Relaxed point defects in CaSb3S3Br5 (Pm)

Each is one defect in a periodic cell, named by the atoms that it adds and removes. Nearby atoms may have rearranged, and its site needn't be the most stable one. Unless it was free, the lattice is the bulk crystal's, which may come from another functional.

Br in place of one Ca atom (Br21Ca3S12Sb12, charge +1), loosely relaxed in r2SCAN+rVV10:
48
Lattice="8.2879 -8.0021 0.0791 -8.2879 -8.0021 -0.0791 -0.0104 -8.0021 -9.9393" pbc="T T T"
Br 6.312 -16.009 -9.589
Br -1.469 -20.112 -9.469
Br -1.505 -16.011 -9.465
Br -1.467 -11.918 -9.469
Br -7.201 -16.016 -9.023
Ca 1.368 -16.013 -8.267
Ca 1.427 -20.028 -8.206
Br -4.33 -18.17 -8.219
Br -4.332 -13.853 -8.226
Ca 1.43 -12 -8.206
Br 3.855 -18.025 -8.099
Br 3.856 -13.997 -8.101
Br 0.025 -9.92 -6.801
Br 0.025 -6.106 -6.802
Br -0.035 -18.03 -6.677
Br -0.033 -13.996 -6.676
Sb -3.122 -12.029 -6.354
Sb -3.151 -16.005 -6.282
Sb 5.165 -11.996 -6.273
Sb -3.018 -8.005 -6.194
S -5.462 -11.955 -5.552
S 2.825 -12.064 -5.473
S 2.763 -8.01 -5.543
S 2.872 -16.011 -5.443
S -2.89 -14.014 -4.613
S -2.766 -10.004 -4.552
S 5.53 -14.016 -4.469
S 5.391 -10.004 -4.54
Sb 2.991 -9.984 -3.766
Sb 2.993 -6.036 -3.774
Sb 3.164 -14.028 -3.675
Sb -5.128 -9.991 -3.743
Br -0.087 -16.012 -3.3
Br 0.09 -8.013 -3.256
Br 0.167 -12.184 -3.154
Br 0.165 -3.833 -3.149
Br -4.118 -12.035 -2.003
Br 4.004 -8.008 -2.031
Br 4.172 -11.987 -1.926
Br -4.078 -8.009 -1.945
Sb -1.058 -14.042 -1.486
Sb -0.69 -10.013 -1.354
Sb 7.231 -9.981 -1.409
Sb -0.692 -6.011 -1.349
S 1.271 -14.244 -0.448
S 1.432 -10.056 -0.38
S 1.434 -5.966 -0.382
S 1.273 -1.781 -0.447

Br in place of one Ca atom (Br21Ca3S12Sb12, charge -1), loosely relaxed in r2SCAN+rVV10:
48
Lattice="8.2879 -8.0021 0.0791 -8.2879 -8.0021 -0.0791 -0.0104 -8.0021 -9.9393" pbc="T T T"
Br 6.703 -16.007 -9.512
Br -1.521 -11.965 -9.534
Br -1.532 -20.099 -9.437
Br -1.532 -16.06 -9.428
Br -6.676 -15.391 -9.111
Ca 1.376 -15.998 -8.278
Ca 1.319 -11.869 -8.337
Br -4.416 -18.119 -8.202
Br -4.11 -13.684 -8.158
Ca 1.333 -20.152 -8.134
Br 3.945 -18.001 -8.055
Br 3.845 -13.997 -8.128
Br 0.02 -18.008 -6.65
Br -0.02 -13.971 -6.732
Br -0.182 -10.02 -6.691
Br -0.345 -5.867 -6.545
Sb -3.187 -16.021 -6.316
Sb -2.995 -11.958 -6.269
Sb 5.167 -12.059 -6.244
Sb -3.024 -8.012 -6.182
S 2.835 -16.015 -5.451
S -5.403 -11.975 -5.52
S 2.776 -12.027 -5.48
S 2.74 -7.956 -5.535
S -2.838 -14.063 -4.599
S 5.397 -13.993 -4.451
S 5.404 -9.987 -4.549
S -2.815 -9.919 -4.472
Sb 3.058 -6.025 -3.759
Sb 3.009 -14.028 -3.73
Sb -5.188 -10.002 -3.658
Sb 3.034 -10.016 -3.72
Br -0.03 -4.169 -3.443
Br 0.001 -15.939 -3.35
Br 0.1 -8.065 -3.267
Br 0.106 -12.085 -3.176
Br -4.018 -12.013 -2.029
Br 4.145 -11.935 -1.961
Br 4.129 -8.046 -1.964
Br -4.175 -7.956 -1.937
Sb -1.044 -14.158 -1.482
Sb -0.686 -2.169 -1.523
Sb -0.692 -6.07 -1.435
Sb -0.702 -10.075 -1.284
S 1.461 -2.242 -0.722
S 1.329 -13.893 -0.637
S 1.419 -6.018 -0.436
S 1.43 -10.096 -0.304

Br in place of one Ca atom (Br21Ca3S12Sb12, charge -3), relaxed in r2SCAN+rVV10:
48
Lattice="8.2879 -8.0021 0.0791 -8.2879 -8.0021 -0.0791 -0.0104 -8.0021 -9.9393" pbc="T T T"
Br -1.497 -11.841 -9.459
Br -1.472 -20.166 -9.449
Br 6.956 -16.021 -9.448
Br -1.563 -16.018 -9.305
Br -6.298 -16.038 -8.515
Ca 1.293 -20.179 -8.32
Ca 1.369 -16.01 -8.272
Br -4.265 -13.45 -8.344
Ca 1.268 -11.822 -8.329
Br 4.023 -10.603 -8.288
Br 3.817 -17.905 -8.093
Br 3.842 -14.147 -8.11
Sb -4.213 -16.017 -7.074
Br 0.053 -18.082 -6.711
Br 0.04 -13.941 -6.724
Br -0.285 -10.127 -6.579
Br -0.283 -5.9 -6.607
Sb -3.108 -8.014 -6.223
Sb -3.016 -11.99 -6.128
Sb 5.257 -12.03 -6.081
S -5.456 -12.004 -5.467
S 2.791 -16.015 -5.396
S 2.823 -12.037 -5.415
S 2.401 -7.977 -5.194
S -2.879 -14.105 -4.756
S 5.389 -9.9 -4.719
S -2.884 -9.932 -4.46
S 5.396 -14.093 -4.394
Sb -5.107 -13.997 -3.715
Sb 3.019 -14.023 -3.618
Sb -5.254 -10.011 -3.649
Sb 3.176 -10.025 -3.649
Br 0.059 -16.008 -3.449
Br -0.071 -11.808 -3.391
Br -0.091 -4.219 -3.405
Br -0.087 -8.003 -3.167
Br -3.971 -11.959 -1.96
Br 4.304 -12.019 -1.917
Br -4.176 -8.011 -1.885
Br 4.3 -8.039 -1.901
Sb -0.693 -14.022 -1.496
Sb -0.72 -1.984 -1.516
Sb -0.77 -10.043 -1.34
Sb -0.771 -5.963 -1.346
S 1.469 -13.77 -0.77
S 1.446 -2.255 -0.797
S 1.381 -10.023 -0.406
S 1.372 -5.981 -0.4

Br in place of one Ca atom (Br21Ca3S12Sb12, charge -2, atomic moments summing to 0.7 μB), loosely relaxed in r2SCAN+rVV10:
48
Lattice="8.2879 -8.0021 0.0791 -8.2879 -8.0021 -0.0791 -0.0104 -8.0021 -9.9393" pbc="T T T"
Br -1.517 -20.114 -9.448
Br 6.979 -16.012 -9.421
Br -1.519 -11.897 -9.45
Br -1.556 -16.014 -9.333
Br -6.093 -16.013 -8.797
Ca 1.389 -16.012 -8.263
Br -4.333 -13.432 -8.323
Ca 1.26 -20.088 -8.242
Ca 1.255 -11.931 -8.241
Br 3.948 -10.595 -8.242
Br 3.855 -17.875 -8.079
Br 3.861 -14.158 -8.086
Sb -4.021 -16.011 -6.923
Br 0.022 -18.004 -6.668
Br 0.016 -14.019 -6.674
Br -0.25 -10.106 -6.598
Br -0.256 -5.91 -6.605
Sb -3.048 -11.977 -6.203
Sb -3.074 -8.012 -6.193
Sb 5.237 -12.053 -6.132
S -5.471 -11.959 -5.494
S 2.815 -16.014 -5.371
S 2.815 -12.076 -5.416
S 2.356 -8.002 -5.347
S -2.951 -14.173 -4.863
S 5.331 -9.856 -4.79
S -2.855 -9.966 -4.47
S 5.432 -14.06 -4.392
Sb -5.183 -14.015 -3.792
Sb -5.221 -10.011 -3.678
Sb 3.107 -10.013 -3.704
Sb 3.061 -14.024 -3.616
Br 0.057 -16.007 -3.343
Br -0.072 -11.915 -3.344
Br -0.069 -4.105 -3.342
Br -0.035 -8.006 -3.187
Br -3.994 -12.08 -2.029
Br 4.294 -11.929 -1.957
Br 4.255 -8.018 -1.969
Br -4.125 -8.019 -1.921
Sb -0.745 -14.022 -1.448
Sb -0.75 -1.984 -1.444
Sb -0.765 -10.028 -1.342
Sb -0.764 -5.983 -1.348
S 1.439 -13.753 -0.657
S 1.437 -2.259 -0.658
S 1.38 -10.022 -0.4
S 1.378 -5.993 -0.397

Br in place of one Sb atom (Br21Ca4S12Sb11, charge +2), loosely relaxed in r2SCAN+rVV10:
48
Lattice="8.2879 -8.0021 0.0791 -8.2879 -8.0021 -0.0791 -0.0104 -8.0021 -9.9393" pbc="T T T"
Br -1.5 -20.113 -9.454
Br -1.588 -16.055 -9.419
Br -1.518 -11.982 -9.42
Br 6.961 -16.004 -9.335
Ca -6.574 -16.09 -8.634
Ca 1.461 -20.01 -8.414
Br -4.441 -18.291 -8.297
Ca 1.232 -16.035 -8.33
Ca 1.356 -12.034 -8.258
Br 3.932 -17.911 -8.18
Br -4.436 -13.87 -8.237
Br 3.969 -14.054 -8.114
Br -0.055 -18.092 -6.768
Br -0.092 -14.034 -6.667
Br 0.193 -9.859 -6.694
Br 0.376 -6.127 -6.488
Sb 5.203 -16.006 -6.27
Sb -3.113 -11.968 -6.211
Sb 5.036 -12.027 -6.155
Br -2.973 -16.12 -5.798
S -5.552 -11.769 -5.755
S 3.1 -8.136 -5.645
S 2.775 -16.001 -5.536
S 2.683 -12.087 -5.478
S -2.882 -9.96 -4.594
S 5.387 -14.061 -4.511
Sb 2.322 -5.892 -4.384
S -3.261 -13.576 -4.064
Sb 2.944 -14.021 -3.87
S 5.169 -10.444 -3.859
Sb -5.275 -9.789 -3.763
Sb 2.685 -9.701 -3.483
Br 0.058 -16.07 -3.398
Br -0.074 -12.021 -3.358
Br -0.039 -4.013 -3.359
Br 0.031 -8.083 -3.33
Br -3.943 -12.326 -2.348
Br 4.496 -11.792 -2.161
Br -4.093 -8.089 -2.015
Br 3.895 -7.973 -1.985
Sb -0.639 -14.049 -1.42
Sb -0.802 -10.076 -1.363
Sb -0.615 -2.01 -1.41
Sb -0.75 -6.021 -1.233
S 1.542 -13.974 -0.567
S 1.408 -10.026 -0.551
S 1.558 -2.144 -0.575
S 1.419 -6.019 -0.407

Br in place of one Sb atom (Br21Ca4S12Sb11, charge +4), loosely relaxed in r2SCAN+rVV10:
48
Lattice="8.2879 -8.0021 0.0791 -8.2879 -8.0021 -0.0791 -0.0104 -8.0021 -9.9393" pbc="T T T"
Br -1.523 -19.932 -9.499
Br -1.399 -15.787 -9.502
Br -1.393 -12.227 -9.506
Br 6.766 -16.085 -9.42
Ca 1.348 -20.093 -8.456
Ca -6.939 -15.917 -8.53
Ca 1.521 -16.202 -8.344
Br -4.416 -13.988 -8.31
Br 3.964 -13.998 -8.318
Ca 1.53 -11.809 -8.347
Br -4.481 -17.892 -8.212
Br 3.807 -18.114 -8.14
Br 0.032 -18.047 -6.76
Br 0.024 -9.969 -6.77
Br -0.104 -6.004 -6.758
Sb -3.082 -16.215 -6.391
Sb -3.093 -11.817 -6.413
Sb 5.091 -15.935 -6.094
Br -0.358 -14.004 -6.05
Sb 5.088 -12.082 -6.091
S -5.508 -12.12 -5.662
S 2.784 -7.891 -5.587
S 2.681 -15.937 -5.532
S 2.679 -12.073 -5.526
S -2.303 -14.005 -4.964
S -2.956 -9.958 -4.608
Br -5.381 -14.009 -4.474
S 5.329 -10.057 -4.518
S 5.307 -14.007 -4.365
Sb 2.811 -14.007 -3.912
Br -0.057 -16.124 -3.313
Br -0.061 -11.889 -3.314
Br -0.133 -7.77 -3.259
Br -0.127 -4.241 -3.256
Sb -5.239 -10.017 -3.187
Sb 3.035 -9.995 -3.085
Br -4.048 -11.992 -2.051
Br 4.239 -8.017 -1.968
Br -4.086 -8.111 -1.898
Br 4.2 -11.9 -1.809
Sb -0.842 -10.066 -1.46
Sb -0.782 -14.01 -1.425
Sb 7.457 -9.951 -1.378
Sb -0.224 -6.007 -1.27
S 1.388 -14.008 -0.593
S 1.404 -9.989 -0.639
S 1.41 -2.013 -0.633
S 1.841 -6.006 -0.175

Br in place of one Sb atom (Br21Ca4S12Sb11, charge -2), loosely relaxed in r2SCAN+rVV10:
48
Lattice="8.2879 -8.0021 0.0791 -8.2879 -8.0021 -0.0791 -0.0104 -8.0021 -9.9393" pbc="T T T"
Br -1.541 -19.879 -9.536
Br -1.542 -15.957 -9.483
Br -1.522 -11.966 -9.549
Br 6.651 -16.402 -8.913
Ca 1.207 -20.014 -8.486
Ca 1.294 -11.968 -8.461
Ca 1.266 -15.986 -8.427
Br -4.658 -13.978 -8.336
Br -4.475 -18.033 -8.203
Ca 1.244 -8.003 -8.182
Br 3.686 -18.037 -8.091
Br 3.84 -14.007 -8.131
Br -0.084 -18.027 -6.888
Br 0.041 -13.977 -6.735
Br -0.096 -5.917 -6.678
Br 0.147 -10.125 -6.581
Sb -3.201 -11.992 -6.28
Sb -3.172 -16.024 -6.249
Sb 5.178 -15.997 -6.221
Sb 5.186 -11.995 -6.187
S -5.535 -12.002 -5.483
S 2.817 -16.033 -5.445
S 2.821 -12.018 -5.443
S 2.77 -7.981 -5.438
S -2.834 -14.005 -4.594
S -2.811 -10.037 -4.641
S 5.43 -13.985 -4.495
S 5.412 -9.978 -4.507
Br 0.366 -16.586 -3.816
Sb 3.037 -14.025 -3.671
Sb -5.243 -9.965 -3.731
Sb 2.964 -10.05 -3.663
Sb 3.084 -5.984 -3.572
Br 0.218 -11.785 -3.374
Br 0.08 -7.908 -3.38
Br 0.017 -4.027 -3.285
Br -4.014 -7.972 -2.053
Br -4.039 -12.056 -2.005
Br 4.154 -12.003 -1.953
Br 4.252 -7.98 -1.922
Br -0.551 -14.491 -1.496
Sb -0.746 -10.108 -1.476
Sb -0.758 -5.918 -1.483
Sb 7.595 -9.475 -1.346
S 1.415 -9.964 -0.523
S 1.412 -5.974 -0.517
S 1.428 -1.804 -0.475
S 1.355 -14.161 -0.422

Br in place of one Sb atom (Br21Ca4S12Sb11, charge -4), loosely relaxed in r2SCAN+rVV10:
48
Lattice="8.2879 -8.0021 0.0791 -8.2879 -8.0021 -0.0791 -0.0104 -8.0021 -9.9393" pbc="T T T"
Br -1.474 -15.91 -9.567
Br -1.475 -12.101 -9.567
Br -1.475 -20.107 -9.326
Br 6.812 -15.908 -9.246
Br -4.418 -18.251 -8.401
Ca -6.896 -16.005 -8.399
Ca 1.395 -20.006 -8.321
Br 3.868 -17.769 -8.323
Ca 1.366 -16.05 -8.29
Br -4.488 -14.006 -8.336
Ca 1.364 -11.962 -8.29
Br 3.996 -14.008 -8.055
Br -0.046 -17.997 -6.727
Br 0.065 -14.006 -6.705
Br -0.045 -10.016 -6.727
Br 0.04 -6.002 -6.68
Sb 5.115 -16.06 -6.217
Sb -3.114 -15.867 -6.225
Sb -3.112 -12.147 -6.224
Sb 5.115 -11.952 -6.22
S -5.471 -11.827 -5.78
S 2.817 -8.183 -5.703
S 2.803 -16.023 -5.448
S 2.803 -11.992 -5.45
S -2.935 -14.007 -4.598
S -2.841 -10.098 -4.624
S 5.47 -14.008 -4.53
S 5.448 -9.914 -4.548
Sb -5.201 -10.261 -3.794
Sb 3.088 -9.751 -3.719
Sb 3.121 -14.008 -3.648
Br 2.003 -6.005 -3.462
Br -0.149 -8.497 -3.39
Br -0.148 -3.512 -3.391
Br 0.019 -15.932 -3.274
Br 0.019 -12.082 -3.275
Br -4.08 -7.981 -2.058
Br 4.21 -12.029 -1.982
Br -3.953 -11.821 -1.973
Br 4.337 -8.191 -1.896
Sb 0.066 -6.003 -1.886
Sb -0.76 -14.006 -1.463
Sb -0.889 -10.021 -1.261
Sb -0.891 -1.987 -1.263
S 1.386 -14.006 -0.478
S 1.331 -10.026 -0.434
S 1.329 -1.98 -0.432
S 1.675 -6.004 -0.166

Br in place of one Sb atom (Br21Ca4S12Sb11, charge +1, atomic moments summing to 0.7 μB), loosely relaxed in r2SCAN+rVV10:
48
Lattice="8.2879 -8.0021 0.0791 -8.2879 -8.0021 -0.0791 -0.0104 -8.0021 -9.9393" pbc="T T T"
Br -1.509 -20.185 -9.442
Br -1.615 -16.024 -9.428
Br -1.504 -11.973 -9.404
Br 6.909 -16.039 -9.348
Ca -6.594 -16.062 -8.602
Ca 1.392 -20.047 -8.427
Br -4.51 -13.809 -8.399
Br -4.409 -18.253 -8.259
Ca 1.248 -16.036 -8.329
Ca 1.373 -12.038 -8.292
Br 3.831 -14.2 -8.172
Br 3.944 -18.006 -8.124
Br -0.076 -18.098 -6.771
Br 0.224 -9.878 -6.699
Br -0.068 -14.032 -6.646
Br 0.328 -6.161 -6.484
Sb 5.161 -15.942 -6.249
Sb 5.136 -11.981 -6.173
Sb -3.185 -11.926 -6.203
Br -2.9 -15.667 -5.959
S -5.613 -11.845 -5.74
S 3.205 -8.023 -5.678
S 2.764 -15.984 -5.496
S 2.758 -12.073 -5.502
S -2.915 -9.962 -4.589
S 5.401 -14.044 -4.478
Sb 2.38 -5.943 -4.328
S 5.456 -10.34 -4.243
S -3.294 -13.549 -3.984
Sb 2.979 -13.918 -3.782
Sb -5.309 -9.776 -3.756
Sb 3.081 -9.898 -3.529
Br 0.04 -16.086 -3.384
Br -0.043 -12.015 -3.328
Br -0.076 -8.082 -3.278
Br -0.014 -4.033 -3.34
Br -3.961 -12.272 -2.258
Br -4.12 -8.101 -2.01
Br 4.159 -11.947 -1.949
Br 4.171 -8.156 -1.924
Sb -0.734 -14.081 -1.447
Sb -0.783 -10.042 -1.364
Sb -0.675 -2.03 -1.4
Sb -0.789 -6.041 -1.301
S 1.439 -14.017 -0.583
S 1.513 -2.128 -0.55
S 1.39 -10.016 -0.483
S 1.386 -6.043 -0.449

Br in place of one Sb atom (Br21Ca4S12Sb11, charge -1, atomic moments summing to 0.7 μB), loosely relaxed in r2SCAN+rVV10:
48
Lattice="8.2879 -8.0021 0.0791 -8.2879 -8.0021 -0.0791 -0.0104 -8.0021 -9.9393" pbc="T T T"
Br -1.492 -19.96 -9.527
Br -1.547 -15.955 -9.509
Br -1.541 -11.96 -9.544
Br 6.668 -16.319 -9.042
Ca 1.275 -19.943 -8.353
Ca 1.28 -15.967 -8.439
Ca 1.333 -11.995 -8.43
Br -4.623 -13.966 -8.325
Br -4.465 -18.016 -8.213
Br 3.849 -14.001 -8.159
Br 3.717 -18.018 -8.101
Ca 1.278 -8.083 -8.143
Br -0.073 -17.96 -6.781
Br 0.01 -13.974 -6.762
Br -0.088 -5.946 -6.721
Br 0.059 -10.142 -6.615
Sb -3.159 -16.011 -6.226
Sb 5.155 -15.995 -6.242
Sb -3.187 -11.981 -6.249
Sb 5.174 -11.977 -6.208
S 2.791 -16.006 -5.481
S -5.538 -12.012 -5.508
S 2.807 -11.998 -5.478
S 2.775 -7.974 -5.431
S -2.837 -13.992 -4.565
S -2.857 -10.012 -4.612
S 5.419 -13.988 -4.526
S 5.408 -9.986 -4.506
Br 0.194 -16.396 -3.76
Sb 3.022 -14.005 -3.759
Sb -5.265 -9.974 -3.737
Sb 2.982 -10.045 -3.632
Sb 3.07 -5.988 -3.584
Br 0.209 -11.747 -3.418
Br 0.057 -7.907 -3.378
Br 0.002 -3.982 -3.302
Br -4.087 -7.988 -2.066
Br -4.075 -11.993 -2.017
Br 4.156 -11.995 -1.968
Br 4.24 -7.987 -1.933
Br -0.299 -14.458 -1.527
Sb -0.743 -10.16 -1.456
Sb -0.747 -5.991 -1.509
Sb 7.523 -9.792 -1.255
S 1.416 -9.989 -0.497
S 1.41 -5.972 -0.536
S 1.41 -1.879 -0.466
S 1.474 -14.172 -0.33

Br in place of one Sb atom (Br21Ca4S12Sb11, charge -3, atomic moments summing to 0.7 μB), relaxed in r2SCAN+rVV10:
48
Lattice="8.2879 -8.0021 0.0791 -8.2879 -8.0021 -0.0791 -0.0104 -8.0021 -9.9393" pbc="T T T"
Br -1.43 -15.862 -9.655
Br -1.431 -12.152 -9.653
Br -1.473 -20.075 -9.336
Br 6.816 -15.942 -9.257
Br -4.435 -18.132 -8.351
Ca -6.89 -16.007 -8.366
Ca 1.398 -20.007 -8.288
Br 3.852 -17.883 -8.272
Ca 1.437 -16.081 -8.344
Br -4.488 -14.007 -8.289
Ca 1.436 -11.929 -8.342
Br 3.883 -14.005 -8.146
Br 0.084 -14.006 -6.874
Br -0.046 -17.957 -6.776
Br -0.046 -10.054 -6.774
Br 0.036 -6.002 -6.64
Sb 5.091 -16.077 -6.216
Sb -3.151 -15.855 -6.183
Sb -3.153 -12.156 -6.184
Sb 5.092 -11.933 -6.216
S -5.508 -11.928 -5.626
S 2.78 -16.031 -5.456
S 2.781 -11.981 -5.457
S 2.782 -8.083 -5.547
S -2.847 -14.006 -4.564
S 5.445 -14.006 -4.565
S -2.847 -10.069 -4.617
S 5.445 -9.941 -4.537
Sb 3.097 -14.006 -3.669
Sb -5.196 -10.219 -3.734
Sb 3.096 -9.792 -3.655
Br -0.123 -8.448 -3.451
Br -0.118 -3.565 -3.451
Br 0.031 -15.932 -3.286
Br 0.028 -12.082 -3.287
Br 2.145 -6.012 -3.15
Br -4.07 -7.948 -2.063
Br 4.219 -12.061 -1.986
Br -3.913 -11.744 -1.912
Sb -0.227 -6.005 -1.943
Br 4.38 -8.269 -1.831
Sb -0.751 -14.006 -1.435
Sb -0.848 -10.044 -1.316
Sb -0.847 -1.968 -1.316
S 1.36 -10.047 -0.467
S 1.361 -1.961 -0.465
S 1.388 -14.006 -0.449
S 1.576 -6.002 -0.37

S in place of one Br atom (Br19Ca4S13Sb12, charge -1), loosely relaxed in r2SCAN+rVV10:
48
Lattice="8.2879 -8.0021 0.0791 -8.2879 -8.0021 -0.0791 -0.0104 -8.0021 -9.9393" pbc="T T T"
S -1.41 -15.999 -9.612
Br -1.538 -19.986 -9.459
Br -1.538 -12.014 -9.459
Br 6.766 -16.001 -9.411
Ca 1.251 -16.001 -8.467
Ca 1.334 -19.989 -8.368
Ca -6.978 -16.001 -8.449
Ca 1.331 -12.012 -8.368
Br -4.441 -17.992 -8.224
Br -4.441 -14.005 -8.226
Br 3.848 -18.008 -8.12
Br 3.849 -13.995 -8.123
Br -0.031 -17.983 -6.751
Br -0.034 -14.02 -6.753
Br 0 -10.009 -6.709
Br -0.003 -5.988 -6.712
Sb -3.128 -16.008 -6.288
Sb -3.122 -11.998 -6.258
Sb 5.143 -16.006 -6.183
Sb 5.166 -12.018 -6.18
S 2.787 -16.003 -5.45
S -5.486 -11.996 -5.536
S 2.803 -12.011 -5.456
S 2.8 -8 -5.462
S -2.862 -14.014 -4.583
S -2.837 -10.005 -4.577
S 5.45 -14 -4.496
S 5.422 -9.993 -4.507
Sb 3.053 -13.996 -3.663
Sb -5.232 -10.013 -3.737
Sb 3.035 -10.006 -3.653
Sb 3.036 -5.998 -3.66
Br 0.112 -12.139 -3.393
Br 0.112 -3.864 -3.392
Br 0.046 -16 -3.335
Br 0.052 -7.995 -3.335
Br -4.082 -12.011 -2.033
Br 4.206 -11.99 -1.955
Br -4.083 -8.002 -2.024
Br 4.188 -8.002 -1.954
Sb -0.709 -13.942 -1.483
Sb -0.709 -2.056 -1.482
Sb -0.798 -9.826 -1.27
Sb -0.797 -6.171 -1.273
S 1.418 -14 -0.477
S 1.432 -10.029 -0.497
S 1.431 -5.968 -0.496
S 1.419 -1.999 -0.478

S in place of one Ca atom (Br20Ca3S13Sb12, charge +2), loosely relaxed in r2SCAN+rVV10:
48
Lattice="8.2879 -8.0021 0.0791 -8.2879 -8.0021 -0.0791 -0.0104 -8.0021 -9.9393" pbc="T T T"
Br -1.43 -20.151 -9.552
Br -1.436 -11.861 -9.554
S -7.508 -15.995 -9.524
Br -1.441 -15.998 -9.438
Br 6.609 -16.006 -9.411
Ca 1.428 -16.002 -8.286
Ca 1.362 -20.132 -8.153
Br -4.362 -18.129 -8.203
Br -4.36 -13.879 -8.198
Ca 1.357 -11.878 -8.151
Br 3.964 -18.016 -8.024
Br 3.96 -14.003 -8.018
Br 0.022 -18.018 -6.71
Br 0.026 -13.994 -6.702
Br -0.216 -10.015 -6.642
Br -0.216 -5.986 -6.639
Sb -3.199 -16.015 -6.361
Sb -3.028 -11.927 -6.325
Sb 5.258 -12.085 -6.24
Sb -2.895 -8.008 -6.154
S -5.42 -11.992 -5.494
S 2.768 -8.005 -5.464
S 2.925 -16.012 -5.369
S 2.864 -12.017 -5.414
S -2.824 -14.046 -4.609
S -2.748 -10.014 -4.493
S 5.465 -9.971 -4.528
S 5.538 -13.999 -4.415
Sb -5.189 -14.001 -3.813
Sb -5.111 -9.967 -3.726
Sb 3.101 -10.02 -3.731
Sb 3.177 -14.042 -3.637
Br -0.131 -16.004 -3.437
Br 0.053 -12.18 -3.291
Br 0.064 -3.819 -3.292
Br 0.169 -8.003 -3.201
Br -3.958 -12.099 -1.962
Sb -1.279 -13.927 -1.863
Br 4.303 -11.93 -1.884
Br -4.076 -7.998 -1.912
Sb 7.052 -10.058 -1.775
Br 4.334 -8.003 -1.762
Sb -0.631 -9.986 -1.298
Sb -0.632 -6.006 -1.298
S 1.115 -14.333 -0.579
S 1.12 -1.668 -0.575
S 1.502 -10.121 -0.353
S 1.502 -5.876 -0.353

S in place of one Ca atom (Br20Ca3S13Sb12, charge +4), loosely relaxed in r2SCAN+rVV10:
48
Lattice="8.2879 -8.0021 0.0791 -8.2879 -8.0021 -0.0791 -0.0104 -8.0021 -9.9393" pbc="T T T"
Br -1.214 -20.272 -9.673
Br 7.064 -15.771 -9.647
Br -1.476 -16.099 -9.474
Br -1.437 -11.827 -9.403
Ca 1.502 -11.986 -8.617
Ca 1.59 -20.004 -8.505
Ca 1.407 -15.944 -8.478
Br -4.453 -13.8 -8.285
Br 3.753 -14.057 -8.116
Br 3.716 -17.914 -8.023
Br 3.85 -10.278 -8.015
S 1.613 -7.995 -6.979
Br -0.055 -13.931 -6.865
Br 0.021 -18.138 -6.839
Br 0.059 -9.785 -6.748
Br 0.084 -6.15 -6.72
Sb -3.28 -12.171 -6.317
Sb 4.927 -11.906 -6.118
Sb 5.07 -15.981 -6.039
Sb -2.068 -16.166 -5.847
S 2.723 -8.033 -5.463
S -5.585 -11.973 -5.391
S 2.675 -15.892 -5.247
S 2.639 -12.175 -5.11
S -3.03 -14.057 -4.568
S -2.919 -9.98 -4.545
S 5.251 -10.043 -4.402
S 5.462 -14.043 -4.334
Br -0.274 -16.059 -3.917
Sb 3.14 -14.058 -3.576
Br -0.179 -11.823 -3.563
Sb -5.221 -9.925 -3.561
Sb 2.888 -5.746 -3.457
Br -0.007 -4.197 -3.444
Br -0.11 -8.018 -3.313
Sb 2.868 -10.034 -2.903
Sb -0.904 -13.94 -1.93
Br -4.101 -12.093 -1.906
Br -4.028 -7.997 -1.876
Br 4.19 -8.067 -1.757
Br 4.2 -11.918 -1.67
S 1.527 -14.343 -1.618
Sb -0.915 -9.964 -1.5
Sb -0.787 -5.964 -1.506
Sb -0.703 -1.992 -1.325
S -6.773 -9.976 -0.767
S 1.376 -10.022 -0.667
S 1.41 -6.023 -0.655

S in place of one Ca atom (Br20Ca3S13Sb12, charge -2), relaxed in r2SCAN+rVV10:
48
Lattice="8.2879 -8.0021 0.0791 -8.2879 -8.0021 -0.0791 -0.0104 -8.0021 -9.9393" pbc="T T T"
Br -1.568 -19.928 -9.447
Br -1.543 -15.989 -9.408
Br 6.422 -15.636 -9.394
Br -1.45 -11.931 -9.397
S 1.119 -9.099 -9.398
Ca 1.311 -15.964 -8.295
Ca 1.301 -20.099 -8.244
Br -4.355 -13.851 -8.192
Ca 1.318 -11.825 -8.168
Br -4.317 -18.143 -8.132
Br 3.867 -17.963 -8.089
Br 3.724 -13.895 -8.038
Br 0.006 -17.98 -6.644
Br -0.006 -13.968 -6.632
Br -0.242 -5.901 -6.629
Br -0.343 -10.043 -6.499
Sb -3.203 -16.059 -6.333
Sb -3.097 -12.033 -6.307
Sb -3.047 -8.033 -6.196
Sb 5.221 -12.074 -6.147
S -5.478 -11.998 -5.55
S 2.733 -8.033 -5.508
S 2.821 -15.987 -5.415
S 2.825 -11.999 -5.395
S -2.855 -14.068 -4.64
S -2.846 -9.984 -4.548
S 5.44 -9.973 -4.494
S 5.417 -14.035 -4.403
Sb -5.228 -10.002 -3.764
Sb 3.053 -9.992 -3.677
Sb 3.056 -6.051 -3.732
Sb 3.039 -14.006 -3.591
Br 0.018 -4.143 -3.365
Br 0.068 -11.812 -3.346
Br 0.067 -7.951 -3.308
Br 0.171 -16.034 -3.182
Br -3.935 -12.107 -2.137
Br 4.165 -7.979 -1.97
Br 4.233 -11.958 -1.914
Br -4.179 -7.999 -1.932
Sb -0.691 -5.94 -1.456
Sb -0.7 -9.956 -1.383
Sb -0.719 -13.902 -1.328
Sb -0.504 -1.822 -1.079
S 1.86 -2.576 -0.767
S 1.422 -13.829 -0.49
S 1.422 -9.988 -0.383
S 1.409 -5.986 -0.415
